Relaxed structures from a DFT study of SiH3(NMe2) adsorbed on bare Pd(111)

They can include metastable forms and reference structures, such as a clean host or a free molecule. Learned potentials proposed many of the starting structures, and made any amorphous part.

A slab (C2H9NPd64Si), relaxed in r2SCAN+rVV10 with the first 32 atoms held:
77
Lattice="11.0037 0 0 -5.5019 9.5295 0 0 0 28" pbc="T T F"
Pd 0 1.589 5
Pd 2.751 1.589 5
Pd 5.503 1.589 5
Pd 8.254 1.589 5
Pd -1.375 3.971 5
Pd 1.375 3.971 5
Pd 4.127 3.971 5
Pd 6.878 3.971 5
Pd -2.751 6.354 5
Pd 0 6.354 5
Pd 2.751 6.354 5
Pd 5.503 6.354 5
Pd -4.127 8.736 5
Pd -1.375 8.736 5
Pd 1.375 8.736 5
Pd 4.127 8.736 5
Pd 1.375 0.794 7.246
Pd 4.127 0.794 7.246
Pd 6.878 0.794 7.246
Pd 9.629 0.794 7.246
Pd 0 3.177 7.246
Pd 2.751 3.177 7.246
Pd 5.503 3.177 7.246
Pd 8.254 3.177 7.246
Pd -1.375 5.559 7.246
Pd 1.375 5.559 7.246
Pd 4.127 5.559 7.246
Pd 6.878 5.559 7.246
Pd -2.751 7.942 7.246
Pd 0 7.942 7.246
Pd 2.751 7.942 7.246
Pd 5.503 7.942 7.246
Pd 2.749 0 9.486
Pd 5.506 0.003 9.468
Pd 8.263 0.006 9.481
Pd -1.373 2.389 9.487
Pd 1.379 2.386 9.472
Pd 4.131 2.387 9.476
Pd 6.884 2.392 9.491
Pd -2.746 4.777 9.51
Pd -0.002 4.764 9.488
Pd 2.757 4.766 9.481
Pd 5.511 4.77 9.509
Pd -4.113 7.146 9.509
Pd -1.379 7.144 9.504
Pd 1.38 7.147 9.47
Pd 4.135 7.147 9.494
Pd -5.495 9.528 9.491
Pd 0.029 1.61 11.74
Pd 2.764 1.607 11.731
Pd 5.493 1.577 11.732
Pd 1.394 3.975 11.737
Pd 0.053 6.36 11.74
Pd 2.738 6.352 11.747
Pd 1.385 8.737 11.73
Pd -1.337 8.777 11.731
Pd 8.261 1.554 11.761
Pd 6.854 3.917 11.813
Pd -1.323 3.966 11.777
Pd 4.115 3.968 11.757
Pd -2.643 6.421 11.835
Pd 5.448 6.368 11.812
Pd -4.103 8.787 11.775
Pd 4.095 8.759 11.764
H 8.317 3.115 12.583
H 5.483 8.053 12.581
Si 6.884 5.56 13.366
H -2.591 6.446 13.487
H 4.823 4.341 14.628
N 6.596 5.402 15.019
C 5.409 4.694 15.481
H -2.703 6.433 15.682
H 5.692 3.829 16.089
H 4.779 5.359 16.081
C 7.434 5.913 16.088
H 7.787 5.092 16.722
H 6.871 6.613 16.713

A slab (C2H9NPd64Si), relaxed in r2SCAN+rVV10 with the first 32 atoms held:
77
Lattice="11.0037 0 0 -5.5019 9.5295 0 0 0 28" pbc="T T F"
Pd 0 1.589 5
Pd 2.751 1.589 5
Pd 5.503 1.589 5
Pd 8.254 1.589 5
Pd -1.375 3.971 5
Pd 1.375 3.971 5
Pd 4.127 3.971 5
Pd 6.878 3.971 5
Pd -2.751 6.354 5
Pd 0 6.354 5
Pd 2.751 6.354 5
Pd 5.503 6.354 5
Pd -4.127 8.736 5
Pd -1.375 8.736 5
Pd 1.375 8.736 5
Pd 4.127 8.736 5
Pd 1.375 0.794 7.246
Pd 4.127 0.794 7.246
Pd 6.878 0.794 7.246
Pd 9.629 0.794 7.246
Pd 0 3.177 7.246
Pd 2.751 3.177 7.246
Pd 5.503 3.177 7.246
Pd 8.254 3.177 7.246
Pd -1.375 5.559 7.246
Pd 1.375 5.559 7.246
Pd 4.127 5.559 7.246
Pd 6.878 5.559 7.246
Pd -2.751 7.942 7.246
Pd 0 7.942 7.246
Pd 2.751 7.942 7.246
Pd 5.503 7.942 7.246
Pd -0.001 0.002 9.474
Pd 2.752 0 9.473
Pd 5.501 0.004 9.467
Pd 8.248 0.011 9.477
Pd -1.375 2.383 9.503
Pd 1.374 2.381 9.478
Pd 4.126 2.38 9.479
Pd 6.88 2.398 9.51
Pd -0.008 4.756 9.495
Pd 2.748 4.763 9.473
Pd 5.506 4.755 9.497
Pd 8.246 4.764 9.526
Pd -4.118 7.142 9.496
Pd -1.389 7.132 9.501
Pd 1.367 7.149 9.469
Pd 4.121 7.149 9.462
Pd 2.748 1.59 11.736
Pd 5.482 1.556 11.735
Pd 1.391 3.971 11.741
Pd 4.088 3.971 11.739
Pd 0.033 6.354 11.728
Pd 2.741 6.356 11.733
Pd 5.451 6.378 11.711
Pd -4.135 8.75 11.724
Pd 1.376 8.733 11.73
Pd 4.121 8.728 11.724
Pd -1.361 8.757 11.721
Pd 0.044 1.569 11.778
Pd 8.238 1.556 11.789
Pd -1.345 3.981 11.836
Pd 6.79 3.954 11.843
Pd -2.738 6.42 11.821
H 9.665 2.255 12.576
H 6.64 4.025 13.537
Si 8.264 4.498 13.566
N -2.836 6.239 14.003
H 6.06 6.388 14.097
H -0.74 6.335 14.264
H -4.064 7.882 14.481
H -1.598 7.862 14.532
C 6.945 6.794 14.597
C -1.648 6.779 14.681
H 8.734 3.812 14.805
H 6.899 6.545 15.665
H -1.698 6.563 15.756

A slab (C2H9NPd64Si), relaxed in r2SCAN+rVV10 with the first 32 atoms held:
77
Lattice="11.0037 0 0 -5.5019 9.5295 0 0 0 28" pbc="T T F"
Pd 0 1.589 5
Pd 2.751 1.589 5
Pd 5.503 1.589 5
Pd 8.254 1.589 5
Pd -1.375 3.971 5
Pd 1.375 3.971 5
Pd 4.127 3.971 5
Pd 6.878 3.971 5
Pd -2.751 6.354 5
Pd 0 6.354 5
Pd 2.751 6.354 5
Pd 5.503 6.354 5
Pd -4.127 8.736 5
Pd -1.375 8.736 5
Pd 1.375 8.736 5
Pd 4.127 8.736 5
Pd 1.375 0.794 7.246
Pd 4.127 0.794 7.246
Pd 6.878 0.794 7.246
Pd 9.629 0.794 7.246
Pd 0 3.177 7.246
Pd 2.751 3.177 7.246
Pd 5.503 3.177 7.246
Pd 8.254 3.177 7.246
Pd -1.375 5.559 7.246
Pd 1.375 5.559 7.246
Pd 4.127 5.559 7.246
Pd 6.878 5.559 7.246
Pd -2.751 7.942 7.246
Pd 0 7.942 7.246
Pd 2.751 7.942 7.246
Pd 5.503 7.942 7.246
Pd 0.008 0.002 9.511
Pd 2.743 0.001 9.499
Pd 5.5 0.007 9.47
Pd 8.261 0.006 9.479
Pd -1.373 2.395 9.483
Pd 1.375 2.389 9.475
Pd 4.126 2.391 9.468
Pd 6.879 2.392 9.477
Pd -2.753 4.768 9.489
Pd -0.003 4.774 9.49
Pd 2.753 4.771 9.478
Pd 5.507 4.78 9.491
Pd 1.371 7.148 9.49
Pd -4.125 7.157 9.514
Pd -1.376 7.154 9.495
Pd 4.126 7.154 9.504
Pd -0.018 1.628 11.732
Pd 2.773 1.637 11.73
Pd 5.512 1.605 11.729
Pd 8.248 1.604 11.738
Pd 1.386 3.976 11.733
Pd 4.123 3.962 11.731
Pd 6.861 3.96 11.749
Pd -1.337 8.779 11.743
Pd 1.369 8.759 11.726
Pd -1.373 3.95 11.779
Pd -2.717 6.342 11.776
Pd 2.716 6.342 11.776
Pd 5.459 6.327 11.828
Pd 0.026 6.38 11.778
Pd -4.114 8.847 11.831
Pd 4.089 8.78 11.798
H -1.301 5.522 12.618
H 4.005 7.187 12.606
Si -4.094 7.152 13.366
H -4.11 8.937 13.476
H 6.878 4.762 14.633
N 6.928 6.828 15.02
C 6.911 5.447 15.484
H -4.009 8.821 15.675
H 7.81 5.229 16.069
H 6.03 5.264 16.108
C -4.028 7.812 16.085
H -3.13 7.67 16.697
H 6.099 7.717 16.733

A slab (C2H9NPd64Si), relaxed in rev-vdW-DF2 with the first 32 atoms held:
77
Lattice="11.0752 0 0 -5.5376 9.5914 0 0 0 28.182" pbc="T T F"
Pd 0 1.599 5.033
Pd 2.769 1.599 5.033
Pd 5.539 1.599 5.033
Pd 8.308 1.599 5.033
Pd -1.384 3.997 5.033
Pd 1.384 3.997 5.033
Pd 4.154 3.997 5.033
Pd 6.923 3.997 5.033
Pd -2.769 6.395 5.033
Pd 0 6.395 5.033
Pd 2.769 6.395 5.033
Pd 5.539 6.395 5.033
Pd -4.154 8.793 5.033
Pd -1.384 8.793 5.033
Pd 1.384 8.793 5.033
Pd 4.154 8.793 5.033
Pd 1.384 0.799 7.293
Pd 4.154 0.799 7.293
Pd 6.923 0.799 7.293
Pd 9.692 0.799 7.293
Pd 0 3.198 7.293
Pd 2.769 3.198 7.293
Pd 5.539 3.198 7.293
Pd 8.308 3.198 7.293
Pd -1.384 5.595 7.293
Pd 1.384 5.595 7.293
Pd 4.154 5.595 7.293
Pd 6.923 5.595 7.293
Pd -2.769 7.994 7.293
Pd 0 7.994 7.293
Pd 2.769 7.994 7.293
Pd 5.539 7.994 7.293
Pd 2.765 0.001 9.546
Pd 5.54 0.002 9.529
Pd 8.313 0.006 9.541
Pd -1.385 2.405 9.547
Pd 1.385 2.401 9.534
Pd 4.156 2.402 9.537
Pd -0.005 4.796 9.547
Pd 2.772 4.797 9.541
Pd 1.386 7.194 9.531
Pd 0.003 0 9.55
Pd 6.927 2.407 9.551
Pd -2.767 4.807 9.568
Pd 5.544 4.801 9.567
Pd -4.143 7.193 9.567
Pd -1.39 7.191 9.563
Pd 4.159 7.194 9.553
Pd 0.023 1.62 11.812
Pd 2.775 1.616 11.804
Pd 5.522 1.587 11.805
Pd 8.309 1.564 11.834
Pd -1.339 3.993 11.847
Pd 1.397 4.001 11.81
Pd 4.135 3.992 11.826
Pd 0.046 6.402 11.812
Pd 2.751 6.394 11.818
Pd -4.136 8.844 11.844
Pd -1.353 8.834 11.805
Pd 1.389 8.794 11.804
Pd 4.119 8.816 11.835
Pd 6.892 3.942 11.882
Pd 5.479 6.408 11.882
Pd -2.667 6.463 11.904
H 8.362 3.138 12.665
H 5.516 8.091 12.663
Si 6.923 5.593 13.453
H -2.622 6.487 13.572
H 4.868 4.348 14.741
N 6.64 5.435 15.12
C 5.456 4.721 15.593
H -2.723 6.491 15.755
H 5.751 3.859 16.217
H 4.816 5.39 16.193
C 7.485 5.967 16.178
H 7.851 5.152 16.826
H 6.919 6.679 16.804

A slab (C2H9NPd64Si), relaxed in vdW-DF2 with the first 32 atoms held:
77
Lattice="11.5682 0 0 -5.7841 10.0183 0 0 0 29.4364" pbc="T T F"
Pd 0 1.671 5.257
Pd 2.892 1.671 5.257
Pd 5.785 1.671 5.257
Pd 8.677 1.671 5.257
Pd -1.446 4.175 5.257
Pd 1.445 4.175 5.257
Pd 4.339 4.175 5.257
Pd 7.231 4.175 5.257
Pd -2.892 6.68 5.257
Pd 0 6.68 5.257
Pd 2.892 6.68 5.257
Pd 5.785 6.68 5.257
Pd -4.339 9.184 5.257
Pd -1.446 9.184 5.257
Pd 1.445 9.184 5.257
Pd 4.339 9.184 5.257
Pd 1.445 0.835 7.618
Pd 4.339 0.835 7.618
Pd 7.231 0.835 7.618
Pd 10.123 0.835 7.618
Pd 0 3.34 7.618
Pd 2.892 3.34 7.618
Pd 5.785 3.34 7.618
Pd 8.677 3.34 7.618
Pd -1.446 5.844 7.618
Pd 1.445 5.844 7.618
Pd 4.339 5.844 7.618
Pd 7.231 5.844 7.618
Pd -2.892 8.349 7.618
Pd 0 8.349 7.618
Pd 2.892 8.349 7.618
Pd 5.785 8.349 7.618
Pd 5.788 0.005 9.948
Pd 0.002 0 9.969
Pd 2.891 0.004 9.961
Pd 8.684 0.007 9.963
Pd -1.448 2.513 9.965
Pd 1.448 2.511 9.952
Pd 4.344 2.512 9.954
Pd 7.236 2.521 9.978
Pd -2.89 5.024 9.994
Pd -0.003 5.013 9.964
Pd 2.897 5.015 9.959
Pd 5.795 5.021 9.993
Pd -4.327 7.513 9.995
Pd -1.459 7.508 9.999
Pd 1.449 7.518 9.951
Pd 4.35 7.514 9.982
Pd 0.035 1.698 12.328
Pd 2.91 1.695 12.322
Pd 5.774 1.661 12.327
Pd 1.471 4.182 12.331
Pd 4.325 4.176 12.339
Pd 0.059 6.687 12.33
Pd 2.878 6.68 12.344
Pd -1.406 9.236 12.321
Pd 1.456 9.189 12.327
Pd 8.682 1.634 12.363
Pd 7.199 4.126 12.44
Pd -1.374 4.168 12.364
Pd 5.73 6.691 12.447
Pd -2.768 6.759 12.448
Pd 4.297 9.208 12.37
Pd -4.307 9.253 12.362
H 8.761 3.29 13.091
H 5.779 8.49 13.092
Si 7.209 5.828 14.033
H -2.944 6.652 14.217
H 5.045 4.527 15.229
N 6.822 5.594 15.686
C 5.607 4.858 16.103
H -3.058 6.612 16.464
H 5.882 3.979 16.695
H 4.963 5.503 16.709
C 7.632 6.078 16.822
H 7.962 5.235 17.438
H 7.04 6.753 17.449
